Relaxed surfaces of YHf2N2 (R-3m)

Miller indices refer to the conventional cell with roughly a = 3.3 Å, c = 23.1 Å. A slab's termination, or an adsorbate's site, needn't be the most stable one. Unless it was free, the lattice is the bulk crystal's, which may come from another functional.

A (01-15) slab (12 Hf, 12 N and 6 Y atoms), relaxed in r2SCAN:
30
Lattice="3.3037 0 0 1.6518 9.3082 0 0 0 28.1112" pbc="T T F"
N 3.304 5.265 7.828
Hf 1.653 6.639 7.833
Y 1.652 3.449 7.915
N 3.304 1.64 8.013
Hf 1.652 0.223 8.259
Hf 3.305 5.262 10.151
N 1.652 3.737 10.266
N 1.652 0.197 10.419
Y 3.304 2.013 10.405
Hf 1.651 7.966 10.6
Hf 1.653 3.8 12.574
Y 1.652 0.506 12.819
N 3.304 2.292 12.799
N 1.652 8.038 12.873
Hf 3.303 6.542 13.08
Hf 3.304 2.33 15.031
N 1.652 0.833 15.238
N 3.303 6.579 15.312
Y 1.652 8.365 15.292
Hf 1.651 5.071 15.538
Hf 1.652 0.905 17.511
Y 3.303 6.858 17.706
N 1.652 8.674 17.692
N 1.651 5.134 17.845
Hf 3.303 3.609 17.96
Hf 1.652 8.649 19.852
N 3.303 7.231 20.098
Y 1.651 5.422 20.196
Hf 1.651 2.233 20.279
N 3.303 3.606 20.283

A (01-18) slab (12 Hf, 12 N and 6 Y atoms), relaxed in r2SCAN:
30
Lattice="3.3037 0 0 0 11.0505 0 0 0 26.596" pbc="T T F"
Hf 0 3.82 7.833
N 1.652 5.228 7.814
Y 0 7.087 8.125
N 1.652 8.892 8.425
Hf 0 10.247 8.707
Hf 1.652 1.825 9.807
N 0 3.363 9.857
Y 1.652 5.158 10.258
N 0 6.866 10.474
Hf 1.652 8.377 10.697
Hf 0 10.878 11.752
N 1.652 1.405 11.907
Y 0 3.167 12.294
N 1.652 4.893 12.644
Hf 0 6.415 12.755
Hf 1.652 8.958 13.841
N 0 10.481 13.952
Y 1.652 1.156 14.302
N 0 2.918 14.689
Hf 1.652 4.496 14.844
Hf 0 6.997 15.899
N 1.652 8.508 16.122
Y 0 10.216 16.338
N 1.652 0.96 16.739
Hf 0 2.498 16.789
Hf 1.652 5.127 17.889
N 0 6.482 18.171
Y 1.652 8.287 18.471
Hf 1.652 0.503 18.763
N 0 10.146 18.782

A (0 1 -1 11) slab (12 Hf, 12 N and 6 Y atoms), relaxed in r2SCAN:
30
Lattice="3.3037 0 0 1.6518 13.1893 0 0 0 25.929" pbc="T T F"
Hf 3.304 3.224 7.833
N 1.652 4.616 8.062
Y 3.304 6.379 8.651
N 1.652 8.091 9.235
Hf 1.652 0.873 9.411
N 3.304 2.388 9.742
Hf 3.304 9.388 9.72
Y 1.652 4.111 10.443
N 3.304 5.765 10.92
Hf 1.652 11.821 11.187
N 1.652 0.114 11.418
Hf 1.652 7.229 11.397
Y 3.304 1.797 12.091
N 1.652 3.459 12.727
Hf 3.304 9.539 12.804
Hf 3.304 4.997 13.125
N 1.652 11.077 13.202
Y 3.304 12.739 13.838
N 3.304 1.233 14.511
Hf 1.652 7.307 14.532
Hf 1.652 2.715 14.742
N 3.304 8.771 15.009
Y 1.652 10.425 15.486
Hf 3.304 5.148 16.209
N 3.304 12.148 16.187
Hf 3.304 0.474 16.518
N 1.652 6.445 16.694
Y 3.304 8.157 17.278
N 1.652 9.92 17.867
Hf 3.304 11.312 18.096
